Relaxed structures from a DFT study of antisite disorder in Al3Ti (I4/mmm); D022 structure, long-range order parameter 0.75, where 1 is ordered and 0 random

They can include metastable forms, forms that only their symmetry keeps from distorting, and reference structures, such as a clean host or a free molecule. Many lattices were held, and may come from another functional. Learned potentials proposed many of the starting structures, and made any amorphous part.

A periodic cell (144 Al and 48 Ti atoms), relaxed in PBEsol with the lattice free:
192
Lattice="-7.7986 7.7542 -8.3482 3.905 11.6586 8.3679 11.6742 3.8726 -8.331" pbc="T T T"
Al 1.994 11.64 -14.556
Ti 5.877 9.713 -12.617
Ti 2.022 9.668 -12.544
Al 3.901 11.625 -12.538
Al 5.847 13.581 -12.477
Al 1.965 7.76 -10.469
Al 0.027 9.708 -10.515
Al 3.911 9.692 -10.456
Al -1.922 11.609 -10.454
Al 1.979 11.618 -10.473
Ti 5.83 15.514 -10.459
Al 5.835 7.77 -10.409
Al 7.776 9.705 -10.431
Al 5.85 11.587 -10.414
Al 0.06 13.541 -10.435
Al 3.852 13.581 -10.417
Al 7.821 13.564 -10.428
Al 1.983 15.547 -10.425
Al 3.902 17.452 -10.392
Al 5.848 19.374 -10.386
Al 1.904 5.838 -8.365
Al -3.834 7.76 -8.365
Ti -0.007 7.762 -8.402
Al -1.899 9.73 -8.379
Al 1.94 9.699 -8.365
Ti 0.036 11.621 -8.398
Al -1.907 13.532 -8.402
Al 5.819 13.572 -8.369
Al 9.686 5.808 -8.298
Ti 3.846 7.786 -8.337
Ti 7.739 7.783 -8.307
Al 5.81 9.701 -8.319
Al 9.687 9.717 -8.327
Ti 3.902 11.618 -8.347
Ti 7.76 11.643 -8.318
Al 1.965 13.56 -8.337
Al 9.708 13.568 -8.291
Ti 3.914 15.517 -8.319
Ti 7.75 15.475 -8.334
Al 5.844 17.427 -8.333
Al 1.951 17.473 -8.271
Ti 3.914 19.364 -8.254
Ti 7.762 19.365 -8.313
Al 5.827 21.309 -8.262
Ti 7.743 23.252 -8.294
Al 5.785 5.845 -8.229
Ti 5.794 3.889 -6.287
Al -3.838 5.819 -6.259
Al 0.016 5.821 -6.261
Al 3.775 5.828 -6.25
Al 11.692 5.831 -6.259
Al -5.843 7.778 -6.332
Al -1.857 7.771 -6.257
Al -3.849 9.747 -6.291
Al 0.009 9.717 -6.272
Al -1.907 11.643 -6.28
Al 1.962 11.63 -6.253
Al -3.847 13.548 -6.258
Al 0.01 13.526 -6.274
Al 9.716 19.367 -6.267
Al 7.804 21.324 -6.283
Ti 7.808 5.8 -6.227
Al 1.917 7.779 -6.245
Al 5.818 7.785 -6.237
Al 9.658 7.799 -6.209
Al 3.865 9.681 -6.228
Al 7.744 9.698 -6.212
Al 11.649 9.738 -6.206
Al 5.808 11.607 -6.225
Al 9.701 11.602 -6.232
Al 3.915 13.559 -6.214
Al 7.703 13.553 -6.248
Al -1.939 15.538 -6.224
Al 1.978 15.502 -6.205
Al 5.845 15.501 -6.188
Al 9.72 15.543 -6.241
Al 3.91 17.447 -6.174
Al 7.772 17.444 -6.245
Al 5.858 19.402 -6.201
Al 7.831 3.861 -4.269
Al 3.841 3.868 -4.208
Ti -1.96 5.796 -4.21
Al 5.858 5.778 -4.196
Ti 9.757 5.866 -4.187
Al -3.847 7.759 -4.22
Al -0.01 7.77 -4.162
Al 11.695 7.8 -4.168
Ti -1.927 9.688 -4.209
Al -0.015 11.623 -4.179
Al 3.877 11.647 -4.16
Al -3.868 11.657 -4.151
Al 9.675 13.546 -4.16
Ti -1.909 13.635 -4.196
Ti 1.887 13.564 -4.175
Al -0.01 15.507 -4.154
Ti 3.927 19.359 -4.166
Al 7.839 19.409 -4.158
Al -0.017 3.875 -4.118
Ti 1.889 5.831 -4.085
Al 3.836 7.763 -4.134
Al 7.781 7.761 -4.147
Ti 1.939 9.708 -4.132
Ti 5.793 9.678 -4.086
Ti 9.702 9.718 -4.118
Al 7.737 11.594 -4.139
Al 11.677 11.626 -4.112
Ti 5.874 13.545 -4.13
Al 7.785 15.527 -4.148
Al 11.684 15.527 -4.095
Ti 3.923 15.558 -4.134
Ti -1.937 17.448 -4.103
Ti 1.815 17.44 -4.143
Ti 5.957 17.468 -4.137
Ti 9.745 17.467 -4.148
Al 3.914 1.987 -2.087
Al -2.024 3.893 -2.084
Al 1.963 3.908 -2.056
Al 3.878 5.803 -2.07
Al -0.039 5.882 -2.075
Al -1.975 7.769 -2.088
Al 1.881 7.804 -2.056
Al 5.855 7.768 -2.074
Al -0.037 9.71 -2.061
Al 3.863 9.754 -2.054
Al -1.962 11.634 -2.105
Al 1.911 11.64 -2.061
Al -0.017 13.529 -2.091
Al -3.899 13.556 -2.098
Al 3.893 13.563 -2.097
Al -2.016 15.482 -2.055
Al 1.997 15.494 -2.126
Al 5.852 15.521 -2.095
Al 0.025 17.452 -2.086
Al 3.914 17.469 -2.132
Al 11.648 17.526 -2.073
Al 2.004 19.425 -2.14
Al -0.053 1.911 -2.028
Al 7.78 9.743 -2.048
Al 5.807 11.638 -2.048
Al 9.743 11.606 -2
Al 11.673 13.543 -2.037
Al 7.757 13.563 -2.025
Al 9.693 15.532 -2.041
Al 13.629 15.528 -2.032
Al -3.928 17.443 -2.009
Al 7.82 17.502 -2.043
Al -2.013 19.394 -2.009
Ti 1.956 1.946 -0.068
Al -0.021 3.933 0.009
Ti 3.965 3.926 -0.023
Al 1.986 5.889 0.017
Al 3.955 7.812 0.022
Al 7.785 7.796 0.029
Al 1.916 9.729 0.035
Al 5.832 9.797 0.046
Ti -0.042 11.641 0.044
Ti 3.864 11.673 0.038
Ti 7.773 11.662 0.029
Al -1.997 13.546 -0.01
Al 1.966 13.565 0.015
Al 5.805 13.58 0.036
Al 0.052 15.462 0.002
Ti 3.904 15.522 -0.011
Ti 7.704 15.558 0.026
Ti -1.852 17.452 -0.008
Al 2.029 17.457 -0.015
Ti -0.051 7.788 0.052
Ti 9.733 13.606 0.079
Al 11.651 15.565 0.052
Al 2.008 3.918 2.025
Al 1.923 7.796 2.132
Al 0.023 9.718 2.118
Al 3.874 9.779 2.143
Al 7.782 9.778 2.115
Al 1.94 11.663 2.139
Al 5.822 11.68 2.141
Al 9.75 11.677 2.123
Al 0.014 13.53 2.138
Al 3.883 13.57 2.14
Al 7.746 13.594 2.091
Ti 11.674 13.659 2.117
Al 2.036 15.519 2.127
Al 5.796 15.514 2.143
Ti 1.981 5.819 4.126
Ti 9.709 13.59 4.14
Al 3.895 7.782 4.195
Ti 1.939 9.708 4.236
Al 3.881 11.647 4.244
Al 7.756 11.664 4.211
Ti 1.952 13.617 4.241
Al -0.001 15.529 4.155
Ti 5.805 13.572 4.327

A periodic cell (144 Al and 48 Ti atoms), relaxed in PBEsol with the lattice free:
192
Lattice="13.6278 -1.9384 -4.1707 -1.9439 5.8424 -12.5149 5.8511 13.6401 4.1724" pbc="T T T"
Ti 11.665 3.882 -16.626
Ti 9.73 3.871 -14.564
Al 7.786 5.873 -14.593
Al 11.653 5.854 -14.603
Al 9.738 7.779 -14.604
Al 13.601 7.8 -14.594
Al 7.78 3.898 -12.553
Ti 9.715 5.842 -12.559
Al 11.682 7.789 -12.552
Ti 13.631 9.772 -12.576
Al 11.664 3.952 -12.533
Ti 5.827 5.81 -12.505
Ti 13.594 5.849 -12.515
Al 3.923 7.747 -12.519
Al 7.762 7.749 -12.534
Al 5.875 9.748 -12.517
Al 9.735 9.753 -12.54
Al 11.708 11.742 -12.544
Ti 13.652 13.647 -12.481
Al 15.596 15.57 -12.454
Ti 1.923 5.838 -12.418
Al 11.677 5.85 -10.459
Al 9.738 7.735 -10.455
Al 13.6 7.806 -10.482
Al 11.716 9.748 -10.461
Al 15.567 9.755 -10.467
Ti 1.971 11.648 -10.532
Al 5.854 11.759 -10.457
Al 9.763 11.756 -10.454
Al 15.593 13.547 -10.454
Al 11.677 1.952 -10.376
Al 5.911 3.906 -10.423
Al 13.602 3.929 -10.409
Al 9.71 3.952 -10.399
Al 7.782 5.835 -10.431
Al -0.028 5.9 -10.404
Al 3.915 5.876 -10.403
Al 5.881 7.746 -10.425
Al 1.94 7.779 -10.38
Al 3.899 9.734 -10.406
Al 7.827 9.746 -10.441
Al 13.637 11.698 -10.447
Al 3.877 13.641 -10.445
Al 7.816 13.631 -10.429
Al 11.688 13.641 -10.411
Al 5.802 15.584 -10.41
Al 9.78 15.589 -10.406
Al 13.597 15.556 -10.395
Al 11.609 17.553 -10.382
Ti 11.618 3.928 -8.371
Al 13.619 5.851 -8.36
Ti 3.949 7.821 -8.359
Ti 7.847 7.83 -8.392
Ti 11.705 7.808 -8.413
Ti 15.565 7.827 -8.407
Al 13.642 9.741 -8.37
Al 9.779 9.753 -8.355
Ti 3.905 11.648 -8.4
Ti 7.837 11.641 -8.394
Ti 11.702 11.65 -8.372
Al 1.957 13.605 -8.434
Al 9.732 1.947 -8.316
Al 5.875 1.954 -8.271
Al -0.044 3.896 -8.336
Al 3.9 3.91 -8.282
Ti 7.841 3.899 -8.274
Al 1.916 5.887 -8.31
Al 5.908 5.851 -8.283
Al 9.755 5.882 -8.336
Ti 1.923 9.73 -8.263
Al 5.88 9.743 -8.345
Ti 15.562 11.674 -8.346
Al 5.84 13.609 -8.34
Al 9.789 13.599 -8.299
Al 13.6 13.615 -8.333
Al 7.798 15.548 -8.324
Ti 3.901 15.577 -8.289
Ti 11.67 15.625 -8.317
Al 15.597 15.563 -8.319
Al 5.838 17.528 -8.295
Al 9.736 17.553 -8.285
Ti 13.582 1.95 -8.241
Al 3.881 1.906 -6.267
Al 11.665 1.972 -6.257
Al 13.61 3.935 -6.279
Al 3.851 5.896 -6.285
Al 7.888 5.896 -6.278
Al 11.698 5.878 -6.273
Al 15.555 5.869 -6.273
Al 1.918 7.796 -6.288
Al 9.796 7.84 -6.285
Al 13.638 7.829 -6.279
Al 5.908 7.854 -6.318
Ti 3.905 9.706 -6.316
Al 11.73 9.754 -6.275
Al 15.585 9.753 -6.266
Ti 9.78 11.682 -6.256
Al 13.647 11.665 -6.256
Al 3.885 13.591 -6.267
Al 11.734 13.612 -6.252
Al 5.828 15.506 -6.252
Al 3.907 17.51 -6.253
Al 13.594 -0.002 -6.246
Al 9.734 0.052 -6.224
Al 7.776 1.981 -6.209
Al 1.889 3.864 -6.196
Al 9.771 3.917 -6.204
Ti 5.834 3.956 -6.216
Al 7.838 9.765 -6.249
Al 5.857 11.654 -6.225
Al 7.794 13.547 -6.23
Al 15.572 13.579 -6.238
Al 9.793 15.543 -6.239
Al 13.593 15.582 -6.219
Al 7.786 17.532 -6.247
Ti 7.755 4.001 -4.253
Al 7.773 0.036 -4.177
Ti 1.951 1.904 -4.179
Ti 5.787 1.96 -4.161
Ti 13.575 2 -4.199
Al 3.896 3.896 -4.183
Al 11.702 3.937 -4.158
Al 15.57 3.906 -4.173
Ti 1.946 5.832 -4.196
Ti 13.611 5.865 -4.182
Al 5.844 5.96 -4.197
Al 3.825 7.835 -4.205
Al 7.881 7.838 -4.212
Al 11.743 7.839 -4.192
Al 15.576 7.8 -4.168
Ti 5.807 9.675 -4.202
Ti 9.821 9.764 -4.198
Al 3.898 11.661 -4.223
Al 11.73 11.695 -4.216
Ti 5.834 13.636 -4.189
Ti 9.758 13.61 -4.229
Ti 17.471 13.606 -4.183
Al 3.911 15.507 -4.166
Al 7.783 15.538 -4.212
Al 11.696 0.015 -4.112
Ti 9.764 2.01 -4.131
Ti 9.834 5.908 -4.138
Ti 17.515 9.749 -4.143
Ti 13.689 9.756 -4.134
Ti 7.799 11.654 -4.111
Al 15.593 11.676 -4.127
Ti 13.702 13.628 -4.136
Al 5.808 0.001 -2.064
Al 3.861 1.91 -2.077
Al 7.776 1.92 -2.118
Al 1.902 3.891 -2.1
Al 5.866 3.917 -2.108
Al 9.705 3.942 -2.124
Al 13.684 3.936 -2.104
Al 3.865 5.891 -2.115
Al 7.84 5.921 -2.108
Al 11.701 5.94 -2.08
Al 15.611 5.87 -2.102
Al 13.666 7.818 -2.07
Al 5.83 7.854 -2.066
Al 9.778 7.856 -2.09
Al 7.809 9.745 -2.107
Al 15.605 9.702 -2.055
Al 3.868 9.759 -2.084
Al 11.726 9.765 -2.075
Al 5.82 11.671 -2.111
Al 9.768 11.684 -2.098
Al 13.621 11.686 -2.079
Al 17.571 11.679 -2.086
Al 3.884 13.595 -2.097
Al 7.797 13.618 -2.117
Al 11.717 13.619 -2.084
Al 5.833 15.523 -2.047
Al 1.888 1.963 0.019
Al 3.916 3.886 -0.044
Al 5.848 5.904 -0.036
Al 9.748 5.931 -0.024
Ti 3.897 7.822 -0.023
Ti 7.81 7.868 -0.027
Ti 11.689 7.852 0.023
Al 13.621 9.731 0.021
Al 5.839 9.768 0.008
Al 9.748 9.765 0.022
Ti 7.802 11.671 0.012
Ti 11.67 11.694 0.034
Al 15.599 11.689 0.031
Al 5.84 13.61 -0.001
Al 9.725 13.62 -0.013
Al 3.918 9.744 2.108
Al 5.836 11.674 2.123
Al 9.735 11.736 2.111
Al 7.761 13.607 2.127

A periodic cell (144 Al and 48 Ti atoms), relaxed in PBEsol with the lattice free:
192
Lattice="-1.9513 -13.6121 -4.1711 13.6159 -1.9423 -4.1583 5.8514 -5.839 12.5304" pbc="T T T"
Al 9.701 -15.509 -6.233
Al 7.804 -13.584 -6.196
Al 11.659 -13.53 -6.195
Al 9.71 -11.639 -6.188
Al 11.679 -9.745 -6.229
Ti 1.924 -13.631 -4.281
Al 7.797 -15.559 -4.163
Ti 5.829 -13.613 -4.175
Ti 13.598 -13.618 -4.166
Al 3.858 -11.683 -4.24
Al 11.674 -7.807 -4.151
Al 11.693 -15.532 -4.127
Ti 9.739 -13.625 -4.107
Al 7.798 -11.677 -4.127
Al 11.675 -11.666 -4.106
Ti 5.858 -9.735 -4.122
Ti 9.707 -9.733 -4.051
Ti 13.626 -9.732 -4.127
Al 7.791 -7.796 -4.139
Ti 9.727 -5.845 -4.084
Ti 11.807 -3.837 -4.138
Al 11.695 -17.473 -2.065
Ti 13.678 -15.553 -2.106
Al 5.805 -15.55 -2.114
Al 7.749 -13.669 -2.092
Al 0.053 -13.573 -2.102
Al 3.86 -13.623 -2.141
Al 1.949 -11.685 -2.1
Al 5.755 -11.696 -2.105
Al 3.868 -9.756 -2.099
Al 0.014 -9.739 -2.091
Al 1.948 -7.784 -2.109
Al 5.758 -7.786 -2.062
Al 13.582 -7.796 -2.07
Ti 3.897 -5.796 -2.105
Al 7.8 -5.832 -2.055
Al 11.715 -5.833 -2.088
Al 5.8 -3.886 -2.088
Al 9.823 -3.89 -2.106
Al 13.653 -3.895 -2.067
Al 7.836 -1.924 -2.054
Al 9.746 -15.558 -2.049
Al 11.692 -13.641 -2.01
Al 9.774 -11.668 -2.016
Al 13.616 -11.691 -2.041
Al 7.763 -9.7 -2.034
Al 11.7 -9.738 -2.026
Al 9.822 -7.781 -2.026
Ti 3.906 -15.591 -0.06
Al 5.829 -1.955 -0.052
Al 9.769 -17.502 0.03
Al 13.651 -17.487 -0.007
Ti 7.736 -15.702 -0.026
Ti 11.719 -15.558 0.026
Ti -0.017 -15.525 -0.027
Al 5.812 -13.666 -0.024
Al 1.963 -13.612 0.024
Ti 9.595 -13.577 -0.017
Al 13.608 -13.637 0.015
Ti 3.898 -11.666 0.009
Al 7.73 -11.587 -0.006
Al 1.913 -9.743 0.007
Ti 3.813 -7.798 0.033
Al 15.528 -7.763 0.047
Al 7.827 -7.689 0.04
Al 1.947 -5.865 -0.024
Al 5.722 -5.844 -0.029
Al 9.879 -5.821 0.019
Al 13.615 -5.8 0.035
Ti 0.043 -3.985 0.026
Al 7.81 -3.954 -0.002
Ti 3.818 -3.87 -0.026
Ti 11.735 -3.842 -0.035
Al 1.891 -1.953 -0.035
Ti 15.513 -11.663 0.05
Ti 11.716 -11.648 0.087
Al 5.787 -9.68 0.057
Al 9.794 -9.681 0.116
Al 13.622 -9.747 0.056
Ti 11.748 -7.795 0.076
Al 9.724 -15.54 2.036
Al 3.89 -1.914 2.041
Al 7.696 -17.519 2.077
Al 11.757 -17.469 2.122
Al 15.535 -17.472 2.123
Al 1.966 -15.557 2.068
Al 5.786 -15.575 2.079
Al 13.629 -15.515 2.123
Al 7.742 -13.687 2.059
Ti 3.872 -13.584 2.056
Ti 11.648 -13.595 2.068
Al 15.582 -13.627 2.115
Al 1.93 -11.656 2.087
Al 5.775 -11.666 2.094
Al 9.746 -11.658 2.072
Al 3.817 -9.733 2.11
Al 7.786 -9.657 2.112
Al 1.909 -7.816 2.106
Al 5.789 -7.72 2.052
Al 3.869 -5.846 2.101
Al 7.806 -5.846 2.106
Al 11.746 -5.802 2.115
Al 15.584 -5.77 2.134
Al 1.951 -3.859 2.078
Al 5.769 -3.896 2.058
Al 9.81 -3.907 2.072
Al 13.639 -19.426 2.158
Al 13.634 -11.691 2.167
Al 15.555 -9.768 2.151
Al 11.755 -9.717 2.174
Al 13.594 -7.763 2.182
Al 9.837 -7.713 2.151
Al 3.869 -15.532 4.132
Ti 1.945 -13.623 4.14
Ti 5.811 -13.605 4.108
Ti 9.724 -13.597 4.071
Al 7.781 -11.705 4.102
Ti 5.851 -5.801 4.135
Al 11.756 -19.449 4.243
Al 15.525 -19.402 4.234
Ti 5.773 -17.486 4.204
Al 9.784 -17.523 4.162
Ti 17.501 -17.518 4.221
Al 7.765 -15.575 4.15
Al 11.724 -15.479 4.175
Ti 13.656 -13.634 4.241
Al 3.835 -11.69 4.165
Al 11.725 -11.696 4.174
Al 15.591 -11.685 4.241
Al 5.808 -9.756 4.19
Al 9.738 -9.747 4.182
Ti 17.523 -9.72 4.218
Al 3.876 -7.795 4.205
Al 15.588 -7.763 4.199
Al 7.766 -7.739 4.164
Ti 17.517 -5.869 4.236
Ti 9.778 -5.776 4.182
Al 3.889 -3.863 4.184
Al 7.775 -3.914 4.151
Ti 13.64 -17.463 4.259
Al 15.573 -15.569 4.259
Ti 13.692 -9.692 4.278
Al 11.704 -7.766 4.271
Ti 13.648 -5.823 4.257
Ti 7.808 -17.514 6.158
Al 3.875 -17.419 6.248
Al 5.839 -15.556 6.242
Al 9.76 -15.503 6.247
Al 7.786 -13.62 6.195
Al 9.751 -11.745 6.243
Al 7.779 -9.754 6.25
Ti 5.821 -7.806 6.179
Al 9.743 -19.464 6.265
Al 11.746 -17.523 6.331
Ti 13.585 -15.567 6.334
Al 3.875 -13.651 6.275
Al 11.704 -13.612 6.291
Al 15.58 -13.646 6.325
Al 5.8 -11.757 6.274
Al 13.65 -11.672 6.331
Al 17.532 -11.709 6.343
Al 11.706 -9.752 6.299
Al 3.85 -9.746 6.279
Al 13.72 -7.779 6.315
Al 17.486 -7.761 6.306
Al 9.671 -7.736 6.258
Al 3.939 -5.832 6.275
Al 7.73 -5.849 6.253
Al 11.696 -5.825 6.279
Al 5.825 -3.886 6.27
Al 15.609 -9.745 6.365
Al 5.9 -17.466 8.263
Ti 7.807 -15.582 8.293
Ti 7.777 -11.706 8.292
Al 5.802 -9.755 8.3
Al 9.704 -9.764 8.314
Ti 7.692 -7.82 8.276
Al 11.675 -7.727 8.341
Al 5.827 -5.864 8.336
Al 9.643 -5.816 8.316
Al 3.937 -19.324 8.352
Al 5.834 -13.662 8.358
Al 9.738 -13.604 8.378
Ti 3.903 -11.707 8.363
Ti 11.697 -11.69 8.417
Al 13.647 -9.722 8.431
Ti 15.564 -7.775 8.422
Al 5.836 -11.709 10.446
Al 7.745 -9.801 10.398
Al 5.875 -7.858 10.434
Al 9.632 -7.814 10.383
Al 7.802 -5.811 10.369
